Relaxed crystal structures

CaGe2O5 (Pbam), relaxed in r2SCANh:
{"group": "Pbam", "cell": {"a": 7.297, "b": 8.267, "c": 5.703}, "sites": [["Ca", "4g", 0.1354, 0.3339, 0], ["Ge", "4e", 0, 0, 0.2468], ["Ge", "4h", 0.1089, 0.6456, 0.5], ["O", "4f", 0, 0.5, 0.2923], ["O", "4g", 0.1568, 0.0551, 0], ["O", "4h", 0.1569, 0.0716, 0.5], ["O", "8i", 0.1053, 0.7928, 0.261]]}

Tb2TiO5 (Pnma), relaxed in r2SCANh:
{"group": "Pnma", "cell": {"a": 10.362, "b": 3.698, "c": 11.251}, "sites": [["Tb", "4c", 0.1145, 0.25, 0.2231], ["Tb", "4c", 0.1367, 0.25, 0.5559], ["Ti", "4c", 0.1747, 0.25, 0.8801], ["O", "4c", 0.0085, 0.25, 0.8455], ["O", "4c", 0.224, 0.25, 0.0416], ["O", "4c", 0.2572, 0.25, 0.7299], ["O", "4c", 0.2647, 0.25, 0.3828], ["O", "4c", 0.4934, 0.25, 0.1049]]}

MgTe2O5 (Pbcn), relaxed in r2SCANh:
{"group": "Pbcn", "cell": {"a": 7.272, "b": 10.673, "c": 5.972}, "sites": [["Mg", "4c", 0, 0.0575, 0.25], ["Te", "8d", 0.1345, 0.3455, 0.0095], ["O", "4c", 0, 0.4363, 0.25], ["O", "8d", 0.1492, 0.0659, 0.5506], ["O", "8d", 0.1893, 0.2057, 0.1838]]}

Cu2MoO5 (C2/m), relaxed in r2SCANh:
{"group": "C2/m", "cell": {"a": 9.507, "b": 6.48, "c": 8.078, "beta": 121.21}, "sites": [["Cu", "4e", 0.25, 0.25, 0], ["Cu", "4i", 0.0569, 0, 0.1982], ["Mo", "4i", 0.4074, 0, 0.6886], ["O", "4i", 0.1549, 0, 0.0338], ["O", "4i", 0.2575, 0, 0.4409], ["O", "4i", 0.3181, 0, 0.8284], ["O", "8j", 0.0341, 0.2761, 0.751]]}

Sc2SiO5 (C2/c), relaxed in r2SCANh:
{"group": "C2/c", "cell": {"a": 13.638, "b": 6.413, "c": 9.954, "beta": 121.02}, "sites": [["Sc", "8f", 0.0453, 0.2453, 0.4874], ["Sc", "8f", 0.1409, 0.1168, 0.8445], ["Si", "8f", 0.1812, 0.4025, 0.309], ["O", "8f", 0.0135, 0.0951, 0.8924], ["O", "8f", 0.0814, 0.4716, 0.1347], ["O", "8f", 0.1296, 0.2051, 0.3552], ["O", "8f", 0.2022, 0.1558, 0.6878], ["O", "8f", 0.2025, 0.4161, 0.9336]]}

BaGe2O5 (Cmce), relaxed in r2SCANh:
{"group": "Cmce", "cell": {"a": 5.529, "b": 9.843, "c": 14.325}, "sites": [["Ba", "8f", 0, 0.1626, 0.0807], ["Ge", "8f", 0, -0.0045, 0.3589], ["Ge", "8f", 0, 0.1725, 0.8178], ["O", "8e", 0.25, 0.2539, 0.25], ["O", "8f", 0, -0.0062, 0.2386], ["O", "8f", 0, 0.1672, 0.3985], ["O", "16g", 0.2438, 0.0906, 0.9059]]}

BaGe2O5 (P21/c), relaxed in r2SCANh:
{"group": "P2_1/a", "cell": {"a": 6.849, "b": 9.132, "c": 7.414, "beta": 103.34}, "sites": [["Ba", "4e", 0.2202, 0.4147, 0.3242], ["Ge", "4e", 0.5482, 0.2607, 0.8474], ["Ge", "4e", 0.7192, 0.4629, 0.216], ["O", "4e", 0.7899, 0.3097, 0.7995], ["O", "4e", 0.8615, 0.3694, 0.4001], ["O", "4e", 0.067, 0.1704, 0.0775], ["O", "4e", 0.4516, 0.4246, 0.7021], ["O", "4e", 0.6289, 0.0677, 0.8948]]}

BaGe2O5 (C2/c), relaxed in r2SCANh:
{"group": "C2/c", "cell": {"a": 6.924, "b": 9.231, "c": 6.955, "beta": 112.5}, "sites": [["Ba", "4e", 0, 0.3412, 0.25], ["Ge", "4a", 0, 0, 0], ["Ge", "4e", 0, 0.7007, 0.25], ["O", "4e", 0, 0.0573, 0.25], ["O", "8f", 0.6975, 0.0865, 0.417], ["O", "8f", 0.9056, 0.1877, 0.9004]]}

CaGe2O5 (C2/c), relaxed in r2SCANh:
{"group": "C2/c", "cell": {"a": 6.542, "b": 8.76, "c": 6.871, "beta": 113.24}, "sites": [["Ca", "4e", 0, 0.3287, 0.25], ["Ge", "4a", 0, 0, 0], ["Ge", "4e", 0, 0.6851, 0.25], ["O", "4e", 0, 0.0682, 0.25], ["O", "8f", 0.6939, 0.0603, 0.4257], ["O", "8f", 0.8951, 0.2018, 0.8982]]}
